Relaxed point defects in Al7Te7Sb3 (R3)

Each is one defect in a periodic cell, named by the atoms that it adds and removes. Nearby atoms may have rearranged, and its site needn't be the most stable one. Unless it was free, the lattice is the bulk crystal's, which may come from another functional.

One Te vacancy (Al28Sb12Te27, charge -2), loosely relaxed in r2SCAN+rVV10:
67
Lattice="-7.3215 -12.6812 0 -14.643 0 0 0 -8.4541 -11.9753" pbc="T T T"
Te -7.385 -12.662 -11.687
Te -14.651 -17.018 -11.603
Al -12.91 -15.259 -10.702
Te -14.18 -12.917 -10.69
Al -15.287 -8.706 -10.73
Al -14.02 -19.437 -10.636
Te -11.377 -19.414 -10.618
Te -18.447 -18.461 -10.614
Al -16.984 -16.243 -10.637
Al -6.125 -17.172 -10.209
Al -11.915 -11.562 -10.233
Al -2.953 -9.115 -9.619
Te -7.904 -18.929 -9.454
Te -12.911 -9.248 -9.542
Sb -5.086 -10.512 -8.616
Sb -6.288 -15.124 -8.508
Sb -10.006 -12.319 -8.544
Te -12.283 -16.043 -8.248
Te -16.513 -15.328 -8.182
Te -7.695 -6.806 -8.179
Al -14.595 -16.999 -7.233
Al -18.852 -16.091 -7.191
Al -11.863 -13.63 -7.2
Al -5.679 -8.317 -7.196
Al -16.865 -8.963 -7.116
Al -12.925 -9.993 -6.983
Al -14.171 -6.11 -6.991
Te -11.5 -6.054 -6.774
Te -14.158 -12.345 -6.719
Sb -10.243 -10.099 -6.719
Sb -8.079 -16.436 -6.65
Te -3.631 -6.716 -6.536
Sb -18.041 -11.329 -6.438
Te -7.286 -12.598 -5.766
Te -14.602 -8.371 -5.659
Al -6.846 -15.027 -4.774
Al -9.658 -11.864 -4.796
Te -18.841 -15.215 -4.669
Te -11.078 -14.12 -4.703
Al -5.399 -11.019 -4.739
Te -6.675 -8.694 -4.711
Al -7.322 -4.243 -4.65
Al -13.399 -12.871 -4.182
Al -11.491 -5.187 -4.233
Al -4.474 -7.282 -4.124
Te -15.214 -14.631 -3.472
Te -9.063 -5.841 -3.454
Te -5.129 -4.872 -3.336
Sb -13.09 -6.375 -2.463
Sb -13.625 -10.924 -2.383
Sb -17.267 -8.117 -2.403
Te -9.317 -11.009 -2.307
Te -0.518 -2.461 -2.322
Te -19.637 -11.853 -2.235
Al -7.414 -12.641 -1.27
Al -19.162 -9.473 -1.169
Al -13.327 -4.043 -1.233
Al -11.531 -11.978 -1.109
Al -9.638 -4.981 -0.96
Al -6.759 -1.883 -0.98
Al -5.554 -5.802 -0.866
Te -6.831 -8.15 -0.765
Te -11.034 -2.705 -0.77
Te -4.179 -1.887 -0.765
Sb -11.049 -7.217 -0.582
Sb -15.398 -12.288 -0.526
Sb -17.533 -5.954 -0.499

One Te vacancy (Al28Sb12Te27, charge -4), loosely relaxed in r2SCAN+rVV10:
67
Lattice="-7.3215 -12.6812 0 -14.643 0 0 0 -8.4541 -11.9753" pbc="T T T"
Te -7.377 -12.627 -11.751
Te -14.734 -16.842 -11.595
Al -14.189 -19.292 -10.7
Te -11.594 -19.272 -10.657
Al -17.081 -16.086 -10.662
Te -18.448 -18.356 -10.644
Al -12.893 -15.185 -10.643
Te -14.087 -12.794 -10.607
Al -6.234 -17.291 -10.198
Al -11.741 -11.463 -10.152
Al -15.427 -9.251 -10.1
Al -3.444 -9.186 -10.101
Te -12.422 -9.084 -9.477
Te -7.947 -19.139 -9.44
Sb -5.349 -10.559 -8.639
Sb -6.398 -15.231 -8.49
Sb -9.873 -12.376 -8.482
Te -12.305 -16.044 -8.189
Te -16.585 -15.257 -8.176
Te -7.737 -6.764 -8.193
Al -16.627 -9.177 -7.6
Al -14.678 -16.953 -7.264
Al -5.701 -8.321 -7.272
Al -18.909 -16.098 -7.18
Al -11.783 -13.632 -7.166
Al -12.707 -9.929 -7
Al -14.204 -6.181 -7
Te -14.046 -12.271 -6.778
Te -11.513 -6.056 -6.76
Sb -18.039 -11.397 -6.695
Te -3.514 -6.919 -6.696
Sb -10.06 -10.17 -6.614
Sb -8.1 -16.519 -6.546
Te -7.207 -12.66 -5.688
Te -14.562 -8.472 -5.72
Al -5.237 -11.035 -4.786
Te -6.601 -8.72 -4.758
Te -18.846 -15.244 -4.653
Al -6.861 -15.08 -4.673
Al -7.373 -4.218 -4.689
Te -11.06 -14.103 -4.645
Al -9.542 -11.885 -4.642
Al -4.403 -7.293 -4.256
Al -13.377 -12.806 -4.233
Al -11.502 -5.206 -4.222
Te -15.207 -14.577 -3.534
Te -9.062 -5.844 -3.454
Te -5.144 -4.882 -3.457
Sb -13.676 -10.861 -2.442
Sb -17.279 -8.024 -2.398
Sb -13.075 -6.378 -2.414
Te -19.635 -11.808 -2.251
Te -15.165 -2.505 -2.232
Te -9.229 -11.096 -2.134
Al -19.165 -9.459 -1.228
Al -13.319 -4.039 -1.18
Al -11.566 -11.833 -1.14
Al -5.583 -5.788 -0.96
Al -9.647 -4.967 -0.965
Al -6.84 -1.801 -1.003
Te -6.845 -8.138 -0.766
Te -11.01 -2.692 -0.766
Al -7.379 -12.804 -0.722
Te -4.24 -1.778 -0.739
Sb -15.495 -12.201 -0.6
Sb -11.028 -7.204 -0.525
Sb -17.597 -5.809 -0.528

One Te vacancy (Al28Sb12Te27, charge +1, atomic moments summing to 0.4 μB), relaxed in r2SCAN+rVV10:
67
Lattice="-7.3215 -12.6812 0 -14.643 0 0 0 -8.4541 -11.9753" pbc="T T T"
Te -7.314 -12.722 -11.806
Te -14.637 -16.907 -11.613
Al -14.204 -19.347 -10.681
Al -16.974 -16.069 -10.687
Al -12.731 -15.314 -10.71
Te -11.547 -19.509 -10.619
Te -18.404 -18.307 -10.644
Te -13.915 -12.941 -10.59
Al -14.693 -8.18 -10.476
Al -6.05 -16.966 -10.28
Al -11.707 -11.473 -10.317
Al -4.124 -9.481 -10.344
Te -16.313 -10.086 -9.555
Te -12.334 -9.028 -9.521
Te -7.952 -18.563 -9.339
Sb -6.284 -15.085 -8.45
Sb -5.734 -10.588 -8.481
Sb -9.971 -12.335 -8.436
Te -12.205 -16.09 -8.201
Te -16.471 -15.169 -8.223
Te -7.837 -6.714 -8.19
Al -12.183 -10.591 -7.404
Al -3.123 -9.493 -7.43
Al -14.632 -16.891 -7.288
Al -18.788 -15.945 -7.19
Al -5.968 -8.26 -7.151
Al -21.406 -17.478 -7.14
Al -11.897 -13.691 -7.139
Te -11.61 -5.93 -6.817
Te -14.136 -12.205 -6.715
Te -3.591 -7.017 -6.734
Sb -18.469 -11.837 -6.642
Sb -9.8 -10.094 -6.563
Te -7.414 -13.014 -5.582
Sb -15.352 -4.978 -4.796
Al -5.581 -11.281 -4.702
Al -7.341 -4.249 -4.728
Te -18.856 -15.177 -4.605
Te -11.136 -14.095 -4.627
Al -9.599 -11.935 -4.634
Te -6.646 -8.828 -4.647
Al -21.533 -15.3 -4.339
Al -11.44 -5.144 -4.307
Al -13.438 -12.801 -4.175
Al -4.385 -7.404 -4.191
Te -15.222 -14.623 -3.55
Te -9.026 -5.905 -3.565
Te -5.064 -4.933 -3.59
Sb -13.202 -6.226 -2.648
Sb -17.125 -8.084 -2.475
Sb -13.722 -10.823 -2.431
Te -19.564 -11.84 -2.189
Te -9.28 -10.955 -2.191
Te -15.099 -2.274 -1.854
Al -11.599 -11.832 -1.205
Al -19.048 -9.399 -1.223
Al -13.24 -4.022 -1.158
Al -7.296 -12.446 -1.08
Al -5.432 -5.767 -1.054
Al -9.568 -5.122 -1.05
Al -6.951 -1.88 -1.03
Te -6.73 -8.087 -0.86
Te -4.278 -1.845 -0.877
Te -10.868 -2.775 -0.835
Sb -11.029 -7.328 -0.702
Sb -15.497 -12.225 -0.6
Sb -17.427 -5.852 -0.647

One Te vacancy (Al28Sb12Te27, charge -1, atomic moments summing to 0.4 μB), relaxed in r2SCAN+rVV10:
67
Lattice="-7.3215 -12.6812 0 -14.643 0 0 0 -8.4541 -11.9753" pbc="T T T"
Te -7.323 -12.695 -11.703
Te -14.65 -16.999 -11.6
Al -12.881 -15.269 -10.688
Te -14.159 -12.932 -10.676
Al -14.071 -19.406 -10.626
Te -11.423 -19.369 -10.616
Te -18.446 -18.434 -10.605
Al -16.986 -16.216 -10.648
Al -0.703 -8.653 -10.595
Al -6.118 -17.135 -10.216
Al -11.909 -11.554 -10.232
Al -3.25 -9.231 -9.957
Te -7.935 -18.865 -9.451
Te -12.926 -9.237 -9.542
Sb -5.213 -10.536 -8.565
Sb -6.315 -15.115 -8.482
Sb -9.993 -12.295 -8.536
Te -12.272 -16.046 -8.222
Te -16.538 -15.298 -8.192
Te -7.737 -6.776 -8.165
Al -14.618 -16.954 -7.241
Al -18.867 -16.088 -7.183
Al -11.833 -13.633 -7.184
Al -16.92 -9.098 -7.205
Al -5.759 -8.303 -7.193
Al -12.902 -10.003 -6.988
Al -14.2 -6.088 -6.981
Te -11.53 -6.057 -6.77
Te -14.138 -12.357 -6.711
Sb -10.226 -10.073 -6.714
Te -3.603 -6.81 -6.662
Sb -8.097 -16.417 -6.599
Sb -18.079 -11.426 -6.496
Te -14.678 -8.416 -5.761
Te -7.268 -12.595 -5.737
Al -9.636 -11.829 -4.782
Te -18.817 -15.217 -4.657
Al -6.826 -15.021 -4.735
Te -11.044 -14.087 -4.671
Al -5.384 -11.034 -4.691
Te -6.635 -8.692 -4.685
Al -7.303 -4.245 -4.661
Al -13.377 -12.851 -4.178
Al -4.393 -7.313 -4.179
Al -11.476 -5.194 -4.228
Te -9.039 -5.849 -3.467
Te -15.12 -14.654 -3.411
Te -5.062 -4.886 -3.424
Sb -13.077 -6.394 -2.466
Sb -13.651 -10.908 -2.38
Sb -17.225 -8.16 -2.423
Te -9.293 -10.965 -2.289
Te -0.507 -2.47 -2.282
Te -19.684 -11.868 -2.17
Al -7.487 -12.664 -1.195
Al -19.152 -9.472 -1.168
Al -13.305 -4.066 -1.219
Al -11.523 -11.882 -1.13
Al -9.605 -4.995 -0.969
Al -5.498 -5.806 -0.939
Al -6.723 -1.88 -0.9
Te -6.807 -8.13 -0.778
Te -11.01 -2.724 -0.763
Sb -11.032 -7.225 -0.582
Sb -17.487 -5.962 -0.558
Te -4.081 -1.81 -0.635
Sb -15.399 -12.3 -0.513

One Te vacancy (Al28Sb12Te27, charge -3, atomic moments summing to 0.3 μB), relaxed in r2SCAN+rVV10:
67
Lattice="-7.3215 -12.6812 0 -14.643 0 0 0 -8.4541 -11.9753" pbc="T T T"
Te -7.359 -12.649 -11.74
Te -14.7 -16.908 -11.594
Te -11.529 -19.379 -10.655
Al -14.145 -19.348 -10.684
Al -17.048 -16.144 -10.656
Te -18.454 -18.4 -10.622
Al -12.885 -15.238 -10.647
Te -14.125 -12.883 -10.631
Al -6.181 -17.213 -10.204
Al -11.851 -11.499 -10.172
Al -3.423 -9.316 -10.228
Al -15.487 -8.941 -10.219
Te -12.772 -9.174 -9.46
Te -7.958 -18.982 -9.408
Sb -5.213 -10.589 -8.611
Sb -6.371 -15.175 -8.474
Sb -9.932 -12.325 -8.52
Te -12.284 -16.054 -8.191
Te -16.565 -15.28 -8.182
Te -7.703 -6.783 -8.185
Al -16.643 -9.136 -7.491
Al -14.655 -16.961 -7.255
Al -5.663 -8.325 -7.271
Al -18.896 -16.085 -7.173
Al -11.797 -13.628 -7.179
Al -12.791 -9.952 -6.932
Al -14.2 -6.137 -6.946
Te -11.516 -6.051 -6.764
Te -14.077 -12.306 -6.743
Sb -10.126 -10.118 -6.665
Te -3.5 -6.889 -6.698
Sb -17.978 -11.386 -6.585
Sb -8.097 -16.468 -6.539
Te -7.219 -12.619 -5.715
Te -14.579 -8.425 -5.659
Al -5.26 -11.041 -4.753
Te -6.583 -8.711 -4.762
Al -6.853 -15.033 -4.677
Te -11.042 -14.084 -4.666
Al -9.568 -11.844 -4.705
Al -7.354 -4.234 -4.681
Te -18.841 -15.232 -4.645
Al -13.376 -12.828 -4.211
Al -4.374 -7.303 -4.246
Al -11.497 -5.202 -4.22
Te -15.197 -14.603 -3.513
Te -5.11 -4.888 -3.462
Te -9.058 -5.843 -3.445
Sb -13.682 -10.87 -2.437
Sb -17.256 -8.077 -2.403
Sb -13.068 -6.394 -2.423
Te -19.651 -11.832 -2.217
Te -9.25 -11.039 -2.2
Te -15.151 -2.468 -2.224
Al -11.558 -11.844 -1.177
Al -19.155 -9.47 -1.205
Al -13.323 -4.057 -1.192
Al -5.547 -5.793 -0.965
Al -9.642 -4.969 -0.954
Al -6.842 -1.835 -0.993
Al -7.42 -12.72 -0.856
Te -6.826 -8.135 -0.769
Te -4.22 -1.811 -0.796
Te -11.029 -2.696 -0.747
Sb -15.477 -12.235 -0.575
Sb -11.018 -7.212 -0.525
Sb -17.557 -5.864 -0.528

One interstitial Al atom (Al29Sb12Te28, charge +1), relaxed in r2SCAN+rVV10:
69
Lattice="-7.3215 -12.6812 0 -14.643 0 0 0 -8.4541 -11.9753" pbc="T T T"
Te -7.348 -12.717 -11.764
Te -14.691 -16.939 -11.599
Al -17.026 -16.131 -10.654
Te -11.612 -19.535 -10.583
Al -14.25 -19.324 -10.613
Te -18.482 -18.343 -10.585
Al -12.806 -15.322 -10.648
Te -14.024 -12.965 -10.604
Al -14.715 -8.52 -10.632
Al -6.177 -17.067 -10.176
Al -11.747 -11.601 -10.191
Al -4.213 -9.518 -10.152
Te -7.946 -18.887 -9.481
Te -12.414 -9.148 -9.508
Te -16.407 -10.157 -9.44
Sb -6.443 -15.105 -8.392
Sb -9.9 -12.37 -8.426
Sb -5.72 -10.778 -8.362
Te -12.301 -16.118 -8.168
Te -16.633 -15.258 -8.177
Te -7.866 -6.801 -8.157
Al -14.715 -16.949 -7.282
Al -18.96 -16.099 -7.154
Al -11.824 -13.686 -7.167
Al -5.961 -8.42 -7.169
Al -12.806 -10.016 -6.996
Al -14.268 -6.106 -6.978
Al -16.92 -9.298 -6.944
Te -14.124 -12.337 -6.785
Te -3.672 -7.031 -6.774
Te -11.606 -6.081 -6.765
Sb -10.159 -10.136 -6.598
Sb -8.222 -16.489 -6.549
Sb -18.261 -11.526 -6.384
Te -14.652 -8.477 -5.762
Te -7.361 -12.739 -5.579
Al -9.692 -11.901 -4.671
Al -7.373 -4.301 -4.716
Te -18.915 -15.289 -4.605
Al -6.924 -15.173 -4.641
Te -11.131 -14.127 -4.613
Al -5.542 -11.091 -4.612
Te -6.754 -8.735 -4.624
Al -13.437 -12.843 -4.256
Al -4.479 -7.402 -4.262
Al -11.525 -5.259 -4.211
Te -15.231 -14.65 -3.546
Te -9.076 -5.896 -3.49
Te -5.089 -4.943 -3.526
Al -16.657 -11.179 -3.156
Sb -13.65 -10.855 -2.453
Sb -17.317 -8.241 -2.473
Sb -13.082 -6.472 -2.421
Te -9.295 -11.04 -2.174
Te -15.202 -2.591 -2.166
Te -19.698 -11.901 -2.123
Al -7.469 -12.788 -1.217
Al -13.276 -4.146 -1.166
Al -11.578 -11.896 -1.136
Al -19.251 -9.469 -1.122
Al -5.498 -5.81 -1.016
Al -9.625 -5.093 -0.987
Al -6.95 -1.938 -1.048
Te -6.86 -8.101 -0.758
Te -10.973 -2.797 -0.765
Te -4.298 -1.863 -0.759
Sb -15.454 -12.246 -0.606
Sb -11.009 -7.339 -0.575
Sb -17.474 -5.951 -0.645

One interstitial Al atom (Al29Sb12Te28, charge +3), loosely relaxed in r2SCAN+rVV10:
69
Lattice="-7.3215 -12.6812 0 -14.643 0 0 0 -8.4541 -11.9753" pbc="T T T"
Te -7.328 -12.71 -11.76
Te -14.66 -16.937 -11.558
Al -16.983 -16.049 -10.661
Al -12.745 -15.348 -10.658
Al -14.668 -8.482 -10.668
Te -11.607 -19.599 -10.566
Al -14.257 -19.391 -10.647
Te -18.499 -18.229 -10.566
Te -13.883 -12.944 -10.571
Al -6.222 -17.059 -10.334
Al -11.676 -11.493 -10.337
Al -4.113 -9.554 -10.322
Te -7.952 -18.849 -9.5
Te -16.344 -10.173 -9.485
Te -12.351 -9.095 -9.518
Sb -9.99 -12.233 -8.356
Sb -6.428 -15.249 -8.335
Sb -5.598 -10.627 -8.337
Te -12.231 -16.156 -8.171
Te -16.563 -15.175 -8.17
Al -7.331 -12.702 -8.22
Te -7.894 -6.742 -8.159
Al -14.677 -16.911 -7.251
Al -18.814 -16.004 -7.077
Al -11.776 -13.798 -7.081
Al -6.06 -8.291 -7.073
Al -12.771 -9.968 -7.009
Al -16.888 -9.338 -6.988
Al -14.287 -6.112 -6.997
Te -13.994 -12.331 -6.791
Te -3.68 -7.094 -6.778
Te -11.631 -5.983 -6.784
Sb -8.275 -16.492 -6.507
Sb -18.254 -11.609 -6.499
Sb -10.11 -10.022 -6.528
Te -14.645 -8.48 -5.771
Te -7.332 -12.715 -5.465
Al -7.352 -4.243 -4.692
Al -21.544 -15.242 -4.6
Te -18.898 -15.246 -4.558
Te -11.08 -14.095 -4.557
Al -9.734 -11.822 -4.611
Al -5.387 -11.046 -4.6
Te -6.698 -8.748 -4.561
Al -13.442 -12.815 -4.192
Al -4.397 -7.358 -4.193
Al -11.5 -5.253 -4.189
Te -15.23 -14.624 -3.524
Te -9.041 -5.897 -3.521
Te -5.07 -4.902 -3.543
Sb -13.732 -10.852 -2.408
Sb -17.18 -8.117 -2.441
Sb -13.068 -6.49 -2.424
Te -19.577 -11.866 -2.132
Te -9.283 -11.019 -2.132
Te -15.144 -2.547 -2.124
Al -7.353 -12.707 -1.256
Al -11.629 -11.88 -1.167
Al -19.121 -9.403 -1.173
Al -13.221 -4.156 -1.171
Al -5.426 -5.759 -1.016
Al -9.596 -5.133 -1
Al -6.963 -1.853 -1.001
Te -6.811 -8.055 -0.852
Te -10.893 -2.787 -0.848
Te -4.284 -1.899 -0.838
Sb -15.55 -12.23 -0.592
Sb -10.979 -7.377 -0.604
Sb -17.424 -5.858 -0.636

One interstitial Al atom (Al29Sb12Te28, charge -1), relaxed in r2SCAN+rVV10:
69
Lattice="-7.3215 -12.6812 0 -14.643 0 0 0 -8.4541 -11.9753" pbc="T T T"
Te -7.343 -12.655 -11.806
Te -14.661 -16.876 -11.562
Al -14.215 -19.325 -10.661
Al -17.005 -16.038 -10.655
Te -11.563 -19.486 -10.63
Te -18.449 -18.272 -10.622
Al -12.757 -15.286 -10.61
Te -13.974 -12.933 -10.528
Al -14.698 -8.2 -10.535
Al -6.078 -16.917 -10.202
Al -11.771 -11.47 -10.156
Al -4.199 -9.457 -10.224
Te -16.357 -10.012 -9.538
Te -12.437 -9.024 -9.445
Te -7.908 -18.588 -9.257
Sb -6.075 -14.763 -8.698
Sb -9.773 -11.909 -8.483
Sb -5.781 -10.693 -8.46
Te -12.212 -16.161 -8.197
Te -16.605 -15.228 -8.151
Te -7.815 -6.715 -8.171
Al -14.654 -16.868 -7.258
Al -8.318 -15.42 -7.265
Al -10.595 -14.174 -7.312
Al -18.98 -15.997 -7.157
Al -5.949 -8.366 -7.197
Al -12.842 -10.101 -6.981
Al -16.871 -9.365 -6.982
Te -14.198 -12.301 -6.853
Te -3.643 -7.076 -6.79
Te -11.612 -5.974 -6.761
Sb -18.322 -11.586 -6.654
Al -14.261 -6.095 -6.727
Sb -10.227 -9.93 -6.438
Te -14.649 -8.542 -5.748
Te -7.412 -12.848 -5.552
Sb -1.078 -4.515 -5.223
Te -11.106 -14.06 -4.657
Al -9.72 -11.836 -4.667
Al -5.469 -11.136 -4.736
Al -7.386 -4.215 -4.697
Te -18.916 -15.208 -4.595
Te -6.674 -8.763 -4.647
Al -21.558 -15.207 -4.362
Al -13.467 -12.771 -4.412
Al -4.406 -7.348 -4.244
Al -11.536 -5.181 -4.201
Te -15.223 -14.573 -3.555
Te -5.105 -4.902 -3.555
Te -9.085 -5.854 -3.508
Sb -13.693 -10.877 -2.485
Sb -17.189 -8.042 -2.456
Sb -13.116 -6.365 -2.42
Te -19.587 -11.809 -2.203
Te -9.292 -10.951 -2.189
Te -15.126 -2.327 -1.885
Al -11.602 -11.854 -1.198
Al -19.109 -9.371 -1.204
Al -7.325 -12.468 -1.132
Al -13.265 -4.067 -1.085
Al -6.943 -1.829 -1.052
Al -5.488 -5.746 -1.031
Al -9.615 -5.036 -0.998
Te -6.787 -8.081 -0.803
Te -4.281 -1.834 -0.807
Te -10.955 -2.737 -0.738
Sb -15.499 -12.191 -0.612
Sb -11.012 -7.267 -0.586
Sb -17.478 -5.822 -0.621

One interstitial Al atom (Al29Sb12Te28, charge -3), relaxed in r2SCAN+rVV10:
69
Lattice="-7.3215 -12.6812 0 -14.643 0 0 0 -8.4541 -11.9753" pbc="T T T"
Te -7.202 -12.637 -11.847
Te -14.462 -16.86 -11.59
Sb -10.02 -15.755 -10.961
Te -11.559 -19.548 -10.65
Al -14.204 -19.339 -10.714
Te -18.369 -18.287 -10.719
Al -16.881 -16.075 -10.739
Al -14.678 -8.35 -10.67
Te -13.891 -13.058 -10.589
Al -12.567 -15.382 -10.373
Al -6.039 -16.962 -10.315
Al -4.215 -9.52 -10.28
Al -11.741 -11.538 -10.177
Te -16.373 -10.096 -9.595
Te -12.441 -9.095 -9.519
Te -7.812 -18.746 -9.416
Sb -6.162 -14.771 -8.901
Sb -5.797 -10.754 -8.511
Sb -9.787 -11.785 -8.409
Al -8.779 -15.493 -8.273
Te -7.895 -6.843 -8.264
Te -16.708 -15.3 -8.192
Te -12.5 -16.16 -7.857
Al -19.148 -16.014 -7.258
Al -10.689 -14.078 -7.334
Al -5.985 -8.424 -7.259
Al -14.925 -17.035 -7.147
Al -16.911 -9.386 -7.06
Al -12.864 -10.089 -7.019
Te -14.138 -12.34 -6.892
Te -3.691 -7.11 -6.886
Al -14.308 -6.129 -6.824
Te -11.653 -5.971 -6.795
Sb -18.347 -11.6 -6.67
Sb -10.292 -9.803 -6.368
Sb -1.296 -4.321 -5.904
Te -14.704 -8.565 -5.815
Te -7.431 -12.791 -5.62
Al -5.511 -11.167 -4.76
Te -19.043 -15.231 -4.709
Al -9.708 -11.776 -4.688
Te -6.667 -8.76 -4.691
Al -7.073 -15.28 -4.616
Te -11.059 -14.027 -4.642
Al -7.624 -4.462 -4.567
Al -13.458 -12.848 -4.443
Al -4.385 -7.364 -4.311
Al -11.747 -5.214 -4.179
Te -15.233 -14.665 -3.611
Te -5.183 -4.947 -3.623
Te -9.353 -5.995 -3.25
Sb -13.498 -6.369 -2.702
Sb -17.124 -8.077 -2.566
Sb -13.682 -10.924 -2.55
Te -19.58 -11.865 -2.25
Te -9.26 -10.949 -2.184
Te -15.075 -2.451 -2.042
Al -7.341 -12.615 -1.257
Al -19.041 -9.416 -1.299
Al -11.577 -11.863 -1.241
Al -13.246 -4.286 -1.213
Al -5.423 -5.798 -1.075
Al -6.907 -1.855 -1.14
Te -6.719 -8.137 -0.918
Te -4.239 -1.835 -0.885
Sb -15.467 -12.226 -0.663
Sb -17.408 -5.876 -0.717
Te -10.919 -2.954 -0.742
Al -9.561 -5.266 -0.629

One interstitial Al atom (Al29Sb12Te28, charge +2, atomic moments summing to 0.4 μB), relaxed in r2SCAN+rVV10:
69
Lattice="-7.3215 -12.6812 0 -14.643 0 0 0 -8.4541 -11.9753" pbc="T T T"
Te -7.326 -12.714 -11.761
Te -14.658 -16.941 -11.561
Al -16.988 -16.091 -10.66
Al -12.779 -15.32 -10.651
Al -14.668 -8.471 -10.671
Te -11.562 -19.519 -10.591
Al -14.217 -19.38 -10.639
Te -18.446 -18.309 -10.587
Te -13.99 -12.952 -10.602
Al -6.157 -17.114 -10.29
Al -11.774 -11.523 -10.287
Al -4.089 -9.471 -10.279
Te -7.928 -18.861 -9.475
Te -16.335 -10.131 -9.462
Te -12.385 -9.105 -9.495
Al -7.348 -12.689 -8.477
Sb -6.331 -15.277 -8.356
Sb -10.113 -12.326 -8.367
Sb -5.548 -10.573 -8.335
Te -12.269 -16.134 -8.165
Te -16.561 -15.217 -8.174
Te -7.857 -6.751 -8.158
Al -14.681 -16.93 -7.237
Al -18.789 -16.093 -7.076
Al -11.928 -13.76 -7.074
Al -5.976 -8.257 -7.085
Al -12.814 -10.002 -6.986
Al -16.874 -9.288 -6.955
Al -14.228 -6.116 -6.977
Te -3.627 -7.018 -6.751
Te -11.562 -6.064 -6.761
Te -14.147 -12.313 -6.74
Sb -10.152 -10.086 -6.575
Sb -8.204 -16.492 -6.533
Sb -18.216 -11.553 -6.484
Te -14.634 -8.46 -5.735
Te -7.325 -12.706 -5.555
Al -9.717 -11.867 -4.662
Al -7.351 -4.247 -4.671
Te -18.868 -15.268 -4.572
Al -21.513 -15.191 -4.64
Te -11.135 -14.097 -4.573
Al -5.415 -11.047 -4.637
Te -6.68 -8.722 -4.581
Al -13.48 -12.808 -4.181
Al -4.385 -7.343 -4.192
Al -11.486 -5.266 -4.189
Te -15.236 -14.635 -3.481
Te -9.035 -5.898 -3.484
Te -5.069 -4.899 -3.511
Sb -13.743 -10.847 -2.401
Sb -17.181 -8.114 -2.436
Sb -13.065 -6.481 -2.423
Te -19.589 -11.873 -2.167
Te -9.28 -11.021 -2.187
Te -15.146 -2.526 -2.17
Al -7.359 -12.695 -1.266
Al -11.616 -11.853 -1.176
Al -19.106 -9.432 -1.178
Al -13.253 -4.143 -1.18
Al -5.439 -5.789 -1.003
Al -9.613 -5.105 -0.979
Al -6.933 -1.853 -0.977
Te -6.789 -8.095 -0.814
Te -10.936 -2.784 -0.8
Te -4.262 -1.86 -0.802
Sb -15.527 -12.236 -0.562
Sb -10.987 -7.348 -0.577
Sb -17.441 -5.874 -0.612

One interstitial Sb atom (Al28Sb13Te28, charge +1), relaxed in r2SCAN+rVV10:
69
Lattice="-7.3215 -12.6812 0 -14.643 0 0 0 -8.4541 -11.9753" pbc="T T T"
Sb -10.431 -15.881 -11.74
Te -7.233 -12.64 -11.681
Te -14.545 -16.854 -11.554
Al -16.917 -16.034 -10.655
Al -14.103 -19.278 -10.578
Te -18.367 -18.251 -10.575
Al -14.587 -8.446 -10.616
Te -11.462 -19.494 -10.516
Al -12.718 -15.304 -10.485
Te -13.934 -12.955 -10.539
Al -6.073 -16.999 -10.176
Al -11.682 -11.552 -10.11
Al -4.098 -9.474 -10.127
Te -7.828 -18.824 -9.463
Te -12.31 -9.093 -9.455
Te -16.283 -10.096 -9.432
Sb -6.396 -15.029 -8.4
Sb -9.838 -12.332 -8.353
Sb -5.693 -10.653 -8.356
Te -16.568 -15.171 -8.16
Te -7.789 -6.727 -8.133
Te -12.314 -16.093 -7.98
Al -14.758 -16.904 -7.176
Al -18.904 -15.994 -7.17
Al -11.756 -13.645 -7.078
Al -5.879 -8.312 -7.116
Al -12.731 -9.97 -6.951
Al -14.185 -6.059 -6.961
Al -16.865 -9.269 -6.939
Te -11.513 -5.985 -6.772
Te -14.06 -12.288 -6.721
Te -3.574 -6.973 -6.725
Sb -8.132 -16.432 -6.532
Sb -18.264 -11.502 -6.511
Sb -10.094 -10.086 -6.525
Te -14.585 -8.442 -5.758
Te -7.293 -12.658 -5.546
Te -18.834 -15.142 -4.626
Al -6.848 -15.092 -4.624
Al -9.609 -11.842 -4.602
Al -5.424 -11.037 -4.61
Te -6.647 -8.67 -4.577
Al -7.418 -4.229 -4.6
Te -11.041 -14.076 -4.528
Al -11.637 -5.076 -4.272
Al -13.347 -12.805 -4.217
Al -4.366 -7.317 -4.19
Te -5.12 -4.885 -3.499
Te -15.18 -14.556 -3.4
Te -9.236 -5.839 -3.335
Sb -13.591 -6.122 -2.792
Sb -13.479 -10.844 -2.355
Sb -17.142 -8.065 -2.438
Sb -11.543 -8.061 -2.367
Te -19.472 -11.832 -2.145
Te -9.139 -11.026 -2.109
Te -15.061 -2.471 -2.118
Al -7.202 -12.68 -1.198
Al -19.039 -9.391 -1.153
Al -11.41 -11.903 -1.058
Al -13.22 -4.116 -1.097
Al -5.411 -5.735 -0.967
Al -6.84 -1.809 -0.911
Te -6.693 -8.066 -0.772
Al -9.53 -5.092 -0.768
Te -10.911 -2.827 -0.694
Te -4.172 -1.857 -0.713
Sb -17.397 -5.827 -0.619
Sb -15.386 -12.115 -0.535
